Relaxed point defects in Ag4Zn3Al2 (P-1)

Each is one defect in a periodic cell, named by the atoms that it adds and removes. Nearby atoms may have rearranged, and its site needn't be the most stable one. Unless it was free, the lattice is the bulk crystal's, which may come from another functional.

One interstitial Se atom (Ag32Al16SeZn24), relaxed in r2SCAN with the lattice free:
73
Lattice="8.1833 0.0733 -6.8382 -1.7572 8.6502 -6.7068 16.4195 17.4997 -13.5981" pbc="T T T"
Ag 18.048 23.084 -22.7
Zn 20.488 21.785 -22.611
Zn 17.703 25.797 -22.561
Zn 14.691 17.546 -20.381
Zn 19.655 17.557 -20.377
Ag 19.666 20.377 -20.353
Ag 17.241 18.931 -20.303
Ag 22.259 18.998 -20.311
Ag 14.662 20.294 -20.343
Zn 17.18 21.773 -20.345
Zn 21.243 17.402 -18.183
Zn 16.274 17.502 -18.153
Ag 18.727 16.114 -18.147
Ag 13.752 16.23 -18.137
Al 13.887 18.964 -18.105
Al 18.982 18.97 -18.082
Zn 13.79 21.775 -18.116
Ag 16.309 20.47 -18.032
Ag 14.693 14.748 -15.982
Zn 17.471 13.095 -15.914
Ag 9.83 14.466 -15.905
Al 17.16 15.923 -15.922
Zn 14.761 17.518 -15.882
Ag 17.204 18.787 -15.93
Al 15.082 12.225 -15.8
Zn 12.343 13.25 -15.827
Al 12.233 16.068 -15.809
Zn 9.859 17.425 -15.789
Ag 12.328 18.824 -15.841
Al 14.713 20.302 -15.8
Al 9.389 11.762 -15.745
Al 9.849 20.232 -15.73
Zn 16.417 17.23 -13.761
Ag 16.42 14.46 -13.695
Ag 8.995 10.08 -13.587
Ag 11.353 11.756 -13.61
Zn 13.884 13.119 -13.603
Zn 8.951 13.258 -13.579
Ag 11.484 14.603 -13.585
Ag 8.927 16.037 -13.591
Ag 13.886 16.075 -13.604
Ag 13.925 10.219 -13.472
Al 6.19 10.132 -11.805
Al 13.144 5.999 -11.415
Al 10.716 10.257 -11.371
Ag 8.278 11.788 -11.354
Zn 10.63 13.161 -11.378
Al 13.153 14.55 -11.395
Al 8.113 14.555 -11.373
Ag 5.618 7.267 -11.31
Ag 10.665 7.413 -11.343
Zn 8.24 8.617 -11.327
Zn 13.06 8.834 -11.343
Ag 13.074 11.797 -11.282
Zn 5.641 13.204 -11.35
Se 5.532 10.293 -9.519
Zn 8.988 4.568 -9.168
Ag 6.448 5.624 -9.121
Al 9.192 7.283 -9.103
Ag 9.163 10.099 -9.148
Al 3.969 7.199 -9.018
Zn 6.833 8.271 -9.015
Ag 3.091 9.965 -8.983
Ag 8.256 3.157 -6.997
Ag 8.221 5.979 -6.883
Zn 5.731 4.341 -6.767
Ag 3.266 5.707 -6.759
Ag 5.619 7.272 -6.842
Ag 0.687 7.076 -6.725
Zn 3.239 8.602 -6.725
Zn 2.309 4.41 -4.55
Al -0.127 5.763 -4.541
Ag 4.822 3.221 -4.424
